Relaxed structures: Cmcm Gd3NbO7(010) on P42/nmc ZrO2(001)

1 cell of Gd3NbO7(010) on 4 of ZrO2(001), with [100] along [100]; the film is strained by −3.2% and −4.3% in the plane and +2.6% along its normal. The learned potential PET-MAD placed the film on the substrate, for up to three pairs of terminations. DFT then relaxed up to 6 Å on each side of the interface, with the rest of the substrate held and the rest of the film rigid, and the same atoms of each slab alone.

The strained slab of Cmcm Gd3NbO7(010) alone (24 Gd, 8 Nb and 56 O atoms), relaxed in r2SCAN+rVV10:
88
Lattice="7.1917 0 0 0 7.1917 0 0 0 38.4" pbc="T T F"
O 5.364 3.603 7.346
Gd 3.773 3.602 8.708
Gd 6.954 3.607 8.708
O 1.768 3.604 9.616
O 3.816 1.598 9.83
O 6.912 1.6 9.828
O 3.815 5.609 9.827
O 6.911 5.612 9.829
O 5.363 3.604 10.319
Nb 5.366 1.74 10.995
Nb 5.361 5.469 10.994
Gd 1.768 1.9 11.144
Gd 1.766 5.309 11.144
O 5.364 0.008 11.871
O 1.768 0.009 12.337
O 3.962 2.06 12.421
O 6.767 2.051 12.422
O 3.961 5.158 12.421
O 6.766 5.15 12.421
O 1.768 3.604 12.513
Gd 3.7 0.018 13.577
Gd 7.027 0 13.576
Gd 0.067 3.6 13.981
Gd 3.47 3.61 13.982
O 5.363 0.008 15.028
O 5.365 3.605 15.104
O 0.352 1.539 15.169
O 3.214 1.568 15.183
O 0.323 5.645 15.184
O 3.183 5.666 15.166
O 1.765 3.609 15.705
Nb 1.768 1.814 16.494
Gd 5.364 1.806 16.495
Nb 1.768 5.411 16.494
Gd 5.365 5.402 16.496
O 1.763 0.013 17.286
O 0.327 2.051 17.808
O 3.184 2.069 17.823
O 0.356 5.136 17.824
O 3.215 5.164 17.805
O 5.364 0.009 17.887
O 5.364 3.603 17.963
Gd 0.1 0.017 19.004
Gd 3.434 0.003 19.003
Gd 3.697 3.611 19.394
Gd 7.032 3.602 19.395
O 1.767 0.008 20.436
O 1.769 3.605 20.512
O 3.948 1.539 20.578
O 6.809 1.568 20.592
O 3.919 5.645 20.592
O 6.779 5.666 20.575
O 5.361 3.609 21.113
Gd 1.768 1.806 21.903
Nb 5.363 1.814 21.902
Gd 1.769 5.402 21.905
Nb 5.364 5.411 21.903
O 5.359 0.013 22.695
O 3.923 2.051 23.216
O 6.78 2.069 23.232
O 3.952 5.136 23.233
O 6.811 5.164 23.214
O 1.768 0.009 23.296
O 1.768 3.603 23.372
Gd 3.652 0.009 24.412
Gd 7.074 0.014 24.407
Gd 0.102 3.614 24.778
Gd 3.435 3.599 24.782
O 5.365 0.008 25.828
O 0.361 1.569 25.915
O 3.186 1.569 25.919
O 0.356 5.647 25.916
O 3.181 5.64 25.919
O 5.365 3.605 26.038
O 1.766 3.607 26.44
Gd 5.351 1.71 27.183
Gd 5.364 5.5 27.185
Nb 1.76 1.894 27.343
Nb 1.767 5.325 27.343
O 1.762 0.012 27.971
O 0.205 2.012 28.499
O 3.325 2.007 28.496
O 0.205 5.201 28.498
O 3.326 5.205 28.501
O 5.36 0.01 28.726
Gd 0.18 0.01 29.56
Gd 3.347 0.01 29.559
O 1.763 0.01 30.89
